Relaxed point defects in Fe7Ni2 (P-3m1)

Each is one defect in a periodic cell, named by the atoms that it adds and removes. Nearby atoms may have rearranged, and its site needn't be the most stable one. Unless it was free, the lattice is the bulk crystal's, which may come from another functional.

One interstitial H atom (Fe28HNi8, net moment 85.6 μB), relaxed in r2SCAN with the lattice free:
37
Lattice="-4.0277 -6.9659 -0.0062 -8.1056 0.029 0.0377 -4.0183 -0.012 -7.4212" pbc="T T T"
Fe -12.11 -4.62 -6.572
Fe -8.057 -4.635 -6.614
Fe -6.047 -1.151 -6.623
Fe -10.097 -1.14 -6.603
Ni -14.13 -5.78 -5.789
Ni -10.073 -5.795 -5.795
Ni -12.121 -2.291 -5.763
Ni -8.068 -2.306 -5.783
Fe -8.049 -6.962 -4.968
Fe -12.097 -6.948 -4.95
Fe -6.036 -3.475 -4.963
Fe -10.08 -3.469 -4.942
Fe -12.094 -4.606 -4.112
Fe -8.049 -4.638 -4.11
Fe -10.101 -1.155 -4.125
Fe -6.05 -1.147 -4.127
Fe -5.943 -5.853 -3.391
Fe -10.085 -5.781 -3.302
Fe -8.076 -2.304 -3.295
Fe -4.037 -2.305 -3.316
Fe -8.05 -6.932 -2.492
Fe -6.058 -3.489 -2.487
Fe -10.143 -3.429 -2.469
Fe -8.064 0.016 -2.461
H -7.047 -5.179 -2.352
Ni -4.02 -4.641 -1.658
Ni -2.002 -1.15 -1.665
Ni -6.045 -1.149 -1.644
Ni -8.247 -4.523 -1.531
Fe -6.066 -5.777 -0.852
Fe -10.132 -5.787 -0.809
Fe -8.092 -2.257 -0.791
Fe -4.039 -2.302 -0.827
Fe -8.081 -6.936 -0.006
Fe -4.041 -6.945 -0.021
Fe -6.067 -3.456 0.001
Fe -2.028 -3.461 -0.009

One interstitial B atom (BFe63Ni18, net moment 190.8 μB), relaxed in r2SCAN with the lattice free:
82
Lattice="6.1046 3.4625 -7.4475 -0.0537 7.018 7.4475 6.0601 -3.4988 7.3938" pbc="T T T"
Fe 6.111 3.469 -4.989
Fe 8.146 2.23 -4.211
Fe 6.103 5.798 -4.187
Fe 4.073 2.328 -4.139
Fe 6.12 3.471 -2.531
B 7.027 5.265 -2.508
Ni 4.054 2.325 -1.661
Ni 8.15 2.291 -1.704
Ni 5.787 5.98 -1.421
Fe 10.145 1.143 -0.862
Fe 2.037 1.158 -0.866
Fe 6.092 1.165 -0.857
Fe 8.113 4.638 -0.891
Fe 3.977 4.641 -0.798
Fe 6.042 8.217 -0.798
Fe 8.111 -0.01 -0.043
Fe 6.076 3.508 -0.04
Fe 8.073 6.966 -0.04
Fe 4.059 2.325 0.784
Fe 8.1 2.325 0.762
Fe 6.042 5.833 0.886
Ni 2.034 1.16 1.552
Ni 6.093 1.169 1.598
Ni 10.124 1.156 1.598
Ni 8.099 4.646 1.597
Ni 4.023 4.666 1.643
Ni 6.043 8.166 1.643
Fe 4.092 -0.028 2.418
Fe 8.108 -0.007 2.432
Fe 6.08 3.51 2.45
Fe 10.111 3.484 2.439
Fe 8.073 6.962 2.45
Fe 2.019 3.493 2.458
Fe 4.006 7.008 2.488
Fe 4.11 2.35 3.237
Fe 6.085 -1.179 3.263
Fe 8.093 2.327 3.262
Fe 1.989 5.828 3.308
Fe 6.042 5.833 3.312
Fe 10.104 5.81 3.262
Fe 2.259 1.03 3.903
Fe 6.092 1.163 4.086
Fe 10.126 1.165 4.095
Fe 4.02 4.671 4.123
Fe 8.059 4.669 4.091
Fe 6.037 8.165 4.123
Fe 4.106 -0.036 4.921
Fe 8.092 -0.008 4.904
Fe 2.022 3.484 4.917
Fe 6.051 3.505 4.925
Fe 10.028 3.532 4.917
Fe 4.011 7.006 4.946
Fe 8.062 6.99 4.925
Ni 4.059 2.316 5.744
Ni 6.079 -1.175 5.757
Ni 8.052 2.327 5.757
Ni 1.981 5.846 5.786
Ni 6.03 5.84 5.78
Ni 10.083 5.846 5.757
Fe 6.051 1.163 6.586
Fe 4.005 4.661 6.59
Fe 8.048 4.675 6.582
Fe 6.062 -3.471 7.389
Fe 4.021 0.013 7.401
Fe 8.058 -0.013 7.389
Fe 6.032 3.501 7.405
Fe 10.028 3.532 7.438
Fe 4.01 7.006 7.409
Fe 6.049 -1.158 8.216
Fe 4.005 2.343 8.209
Fe 8.049 2.333 8.222
Fe 1.985 5.842 8.232
Fe 6.03 5.84 8.226
Fe 10.077 5.845 8.222
Ni 6.029 1.174 9.046
Ni 4.002 4.658 9.045
Ni 8.044 4.677 9.043
Fe 6.028 3.501 9.88
Fe 6.022 1.168 11.542
Fe 4.007 4.663 11.534
Fe 8.048 4.675 11.515
Fe 6.021 3.516 12.351

One interstitial N atom (Fe63NNi18, net moment 191.5 μB), relaxed in r2SCAN with the lattice free:
82
Lattice="6.0484 3.5496 -7.4523 0 6.9934 7.4021 6.0484 -3.5496 7.4523" pbc="T T T"
Fe 6.049 3.542 -4.957
Fe 6.049 5.907 -4.227
Fe 4.04 2.362 -4.135
Fe 8.059 2.362 -4.135
Fe 6.049 3.533 -2.46
Ni 6.049 6.155 -1.862
Ni 4.018 2.304 -1.646
Ni 8.08 2.304 -1.646
Fe 6.049 1.097 -0.824
Fe 2.009 1.177 -0.831
Fe 10.089 1.177 -0.831
Fe 4.08 4.673 -0.849
N 6.049 4.681 -0.84
Fe 8.019 4.673 -0.849
Fe 6.049 8.278 -0.849
Fe 6.049 3.21 0.183
Fe 3.997 2.289 0.831
Fe 8.102 2.289 0.831
Fe 6.049 5.812 0.764
Ni 1.995 1.16 1.632
Ni 10.103 1.16 1.632
Ni 4.026 4.648 1.635
Ni 8.073 4.648 1.635
Ni 6.049 8.198 1.6
Ni 6.049 1.096 1.674
Fe 2.018 3.511 2.443
Fe 10.081 3.511 2.443
Fe 4.04 7.016 2.426
Fe 8.059 7.016 2.426
Fe 4.021 -0.021 2.483
Fe 8.077 -0.021 2.483
Fe 6.049 3.464 2.519
Fe 6.049 -1.197 3.314
Fe 4.031 2.315 3.306
Fe 8.067 2.315 3.306
Fe 2.027 5.852 3.263
Fe 6.049 5.853 3.253
Fe 10.072 5.852 3.263
Fe 6.049 1.136 4.13
Fe 2.013 1.165 4.114
Fe 10.086 1.165 4.114
Fe 4.056 4.673 4.095
Fe 8.043 4.673 4.095
Fe 6.049 8.187 4.087
Fe 2.064 3.534 4.903
Fe 10.035 3.534 4.903
Fe 4.036 6.997 4.91
Fe 8.062 6.997 4.91
Fe 4.018 -0.025 4.953
Fe 8.081 -0.025 4.953
Fe 6.049 3.477 4.954
Ni 6.049 5.812 5.745
Ni 6.049 -1.196 5.785
Ni 4.027 2.309 5.784
Ni 8.071 2.309 5.784
Ni 2.025 5.841 5.759
Ni 10.074 5.841 5.759
Fe 6.049 1.136 6.603
Fe 4.04 4.65 6.587
Fe 8.059 4.65 6.587
Fe 4.028 -0.027 7.418
Fe 8.071 -0.027 7.418
Fe 2.014 3.492 7.405
Fe 6.049 3.475 7.418
Fe 10.085 3.492 7.405
Fe 4.022 6.968 7.401
Fe 8.076 6.968 7.401
Fe 6.049 -3.527 7.458
Fe 6.049 -1.192 8.232
Fe 4.016 2.305 8.232
Fe 8.083 2.305 8.232
Fe 2.013 5.827 8.229
Fe 6.049 5.8 8.223
Fe 10.086 5.827 8.229
Ni 4.024 4.642 9.047
Ni 8.075 4.642 9.047
Ni 6.049 1.145 9.051
Fe 6.049 3.47 9.886
Fe 6.049 1.161 11.516
Fe 4.028 4.63 11.534
Fe 8.07 4.63 11.534
Fe 6.049 3.465 12.367

One interstitial He atom (Fe63HeNi18, net moment 192.3 μB), relaxed in r2SCAN with the lattice free:
82
Lattice="6.0694 3.5157 -7.4406 -0.0063 7.0037 7.4224 6.0606 -3.5179 7.4324" pbc="T T T"
Fe 6.069 3.534 -4.956
Fe 6.069 5.862 -4.191
Fe 4.048 2.348 -4.123
Fe 8.09 2.348 -4.131
Fe 6.082 3.501 -2.498
Ni 6.138 6.046 -1.869
Ni 4.061 2.323 -1.636
Ni 8.087 2.324 -1.641
Fe 3.889 4.661 -0.866
Fe 6.071 1.117 -0.826
Fe 2.019 1.168 -0.832
Fe 10.11 1.163 -0.833
Fe 8.109 4.663 -0.842
Fe 6.06 8.196 -0.825
He 5.687 4.892 -0.459
Fe 6.102 3.33 0.065
Fe 4.023 2.319 0.823
Fe 8.116 2.298 0.828
Fe 6.092 5.942 0.982
Ni 6.062 1.143 1.648
Ni 2.009 1.171 1.63
Ni 10.118 1.161 1.632
Ni 8.089 4.647 1.624
Ni 4.022 4.659 1.645
Ni 6.061 8.243 1.639
Fe 4.037 -0.004 2.478
Fe 8.088 -0.01 2.478
Fe 2.016 3.511 2.463
Fe 6.062 3.495 2.497
Fe 10.102 3.502 2.464
Fe 4.039 7.015 2.477
Fe 8.092 7.015 2.473
Fe 6.06 -1.178 3.304
Fe 4.038 2.333 3.3
Fe 8.081 2.325 3.304
Fe 2.02 5.849 3.291
Fe 6.067 5.849 3.326
Fe 10.101 5.84 3.286
Fe 2.02 1.172 4.117
Fe 6.056 1.16 4.126
Fe 10.111 1.167 4.12
Fe 4.049 4.68 4.114
Fe 8.081 4.668 4.115
Fe 6.065 8.182 4.121
Fe 4.033 -0.01 4.948
Fe 8.077 -0.015 4.943
Fe 2.06 3.533 4.923
Fe 6.048 3.502 4.947
Fe 10.096 3.508 4.939
Fe 4.04 7.004 4.944
Fe 8.084 6.998 4.941
Ni 6.056 -1.18 5.78
Ni 4.034 2.337 5.786
Ni 8.044 2.354 5.777
Ni 2.014 5.841 5.783
Ni 6.057 5.82 5.794
Ni 10.104 5.834 5.779
Fe 6.045 1.159 6.596
Fe 4.036 4.668 6.611
Fe 8.076 4.666 6.606
Fe 6.06 -3.51 7.43
Fe 4.037 -0.014 7.423
Fe 8.052 -0.019 7.423
Fe 2.017 3.501 7.427
Fe 6.052 3.494 7.428
Fe 10.092 3.504 7.431
Fe 4.032 6.994 7.426
Fe 8.087 6.985 7.423
Fe 6.049 -1.182 8.225
Fe 4.029 2.328 8.249
Fe 8.073 2.329 8.248
Fe 2.018 5.84 8.245
Fe 6.058 5.824 8.248
Fe 10.1 5.838 8.242
Ni 6.051 1.154 9.055
Ni 4.035 4.664 9.067
Ni 8.08 4.662 9.065
Fe 6.056 3.493 9.901
Fe 6.058 1.182 11.521
Fe 4.032 4.658 11.553
Fe 8.08 4.659 11.551
Fe 6.054 3.492 12.375

One interstitial C atom (CFe63Ni18, net moment 190.1 μB), relaxed in r2SCAN with the lattice free:
82
Lattice="6.0548 3.4957 -7.3938 0.0503 7.0113 7.4445 6.0971 -3.4622 7.4445" pbc="T T T"
Fe 6.083 3.498 -4.966
Fe 4.056 2.328 -4.109
Fe 8.11 2.351 -4.091
Fe 6.103 5.827 -4.091
Fe 6.093 3.504 -2.468
Ni 4.074 2.338 -1.625
Ni 8.1 2.358 -1.607
Ni 6.104 5.815 -1.607
Fe 1.993 1.137 -0.79
Fe 6.093 1.18 -0.801
Fe 10.08 1.191 -0.802
Fe 4.081 4.666 -0.801
Fe 8.139 4.685 -0.754
Fe 6.084 8.113 -0.802
Fe 4.064 0.014 0.023
Fe 2.056 3.492 0.023
Fe 6.118 3.518 0.02
Fe 4.066 6.977 0.026
C 1.038 0.586 0.82
Fe 4.135 2.373 0.821
Fe 8.121 2.355 0.857
Fe 6.112 5.834 0.857
Ni 6.11 1.178 1.667
Ni 10.106 1.178 1.668
Ni 4.088 4.682 1.667
Ni 8.137 4.684 1.691
Ni 6.085 8.142 1.668
Ni 2.298 1.313 1.843
Fe 4.135 -0.011 2.521
Fe 8.118 0.015 2.515
Fe 6.116 3.517 2.509
Fe 10.167 3.511 2.521
Fe 2.07 3.565 2.521
Fe 4.084 7.002 2.516
Fe 8.136 7.028 2.522
Fe 6.116 -1.163 3.33
Fe 8.135 2.351 3.342
Fe 6.115 5.849 3.342
Fe 10.156 5.85 3.345
Fe 2.062 5.858 3.33
Fe 4.125 2.368 3.362
Fe 2.085 1.19 4.201
Fe 6.122 1.182 4.161
Fe 10.162 1.191 4.155
Fe 4.097 4.691 4.161
Fe 8.135 4.683 4.162
Fe 6.125 8.184 4.155
Fe 4.092 0.019 4.979
Fe 8.138 0.02 4.996
Fe 2.075 3.513 4.979
Fe 6.123 3.521 4.989
Fe 10.168 3.516 4.989
Fe 4.098 7.017 4.996
Fe 8.141 7.027 4.989
Ni 6.08 -1.156 5.79
Ni 4.108 2.358 5.824
Ni 8.147 2.351 5.827
Ni 2.05 5.823 5.79
Ni 10.122 5.83 5.802
Ni 6.121 5.86 5.827
Fe 6.128 1.176 6.642
Fe 4.094 4.698 6.642
Fe 8.139 4.685 6.649
Fe 11.959 6.891 7.303
Fe 4.102 0.02 7.453
Fe 2.081 3.521 7.453
Fe 6.124 3.522 7.453
Fe 8.138 7.024 7.471
Fe 6.129 -1.19 8.267
Fe 4.099 2.353 8.268
Fe 8.148 2.369 8.283
Fe 10.121 5.829 8.297
Fe 2.046 5.882 8.267
Fe 6.138 5.851 8.283
Ni 6.127 1.193 9.088
Ni 4.109 4.689 9.088
Ni 8.147 4.69 9.124
Fe 6.127 3.524 9.917
Fe 6.129 1.195 11.564
Fe 4.112 4.689 11.564
Fe 8.185 4.712 11.612
Fe 6.117 3.518 12.353
